Relaxed point defects in PtSr5Se4 (R-3m)

Each is one defect in a periodic cell, named by the atoms that it adds and removes. Nearby atoms may have rearranged, and its site needn't be the most stable one. Unless it was free, the lattice is the bulk crystal's, which may come from another functional.

One Se vacancy (Pt7Se27Sr35, net moment 0.5 μB), relaxed in r2SCAN+rVV10:
69
Lattice="8.7778 7.6018 0 -19.75 -3.8009 0 0 -2.5339 17.9598" pbc="T T T"
Pt -13.165 -0.006 0.006
Pt 0 0.007 0.035
Pt -2.184 3.804 0.034
Pt 2.185 3.801 0.031
Sr -17.499 -2.569 1.673
Sr -13.172 -2.534 1.73
Sr -2.268 1.228 1.663
Sr -10.982 1.266 1.727
Sr -6.588 1.264 1.732
Sr -0.001 5.15 1.662
Sr 4.388 5.066 1.725
Se -15.387 -1.266 3.576
Se -10.959 -1.293 3.573
Se -6.596 -1.293 3.571
Se -4.363 2.532 3.574
Se -8.789 2.552 3.573
Se 6.596 6.356 3.576
Sr 0.001 -0.072 5.402
Sr -13.167 -0.001 5.351
Sr -8.774 -0.003 5.357
Sr -4.391 0.004 5.357
Sr -6.586 3.796 5.357
Sr -2.256 3.835 5.404
Sr 2.256 3.836 5.406
Se -8.778 -2.552 7.147
Se -2.178 1.275 7.145
Se 2.179 1.276 7.146
Se -13.176 -2.528 7.179
Se -10.973 1.254 7.178
Se -6.583 1.266 7.171
Se 4.4 5.073 7.179
Sr -10.971 -1.271 8.997
Sr -6.585 -1.263 8.991
Sr -2.192 -1.264 8.995
Sr -8.773 2.533 8.99
Sr -4.391 2.529 8.99
Sr 0 2.534 8.99
Sr 4.386 2.535 8.997
Se -15.363 -3.801 10.778
Se -13.166 0.002 10.78
Se -8.778 -0.001 10.781
Se -4.388 0 10.781
Se 0.002 0.001 10.779
Se -2.194 3.797 10.779
Se 2.193 3.803 10.78
Sr -13.165 -2.534 12.603
Sr -8.777 -2.536 12.609
Sr -4.386 -2.533 12.608
Sr -10.971 1.269 12.608
Sr -6.584 1.268 12.609
Sr -2.193 1.265 12.608
Sr 2.194 1.267 12.606
Se -17.557 -5.06 14.397
Se -10.973 -1.267 14.386
Se -6.582 -1.264 14.396
Se -2.189 -1.268 14.4
Se -4.391 2.537 14.39
Se -0.004 2.529 14.396
Se 4.392 2.533 14.385
Sr -15.357 -3.791 16.221
Sr -10.975 -3.799 16.213
Sr -8.783 0.013 16.208
Sr -4.369 0.004 16.21
Sr 0.004 -0.002 16.24
Sr 2.197 3.79 16.199
Sr 6.592 3.794 16.221
Pt -8.772 -2.51 17.942
Pt -4.415 -2.539 17.948
Pt -6.571 1.251 17.952
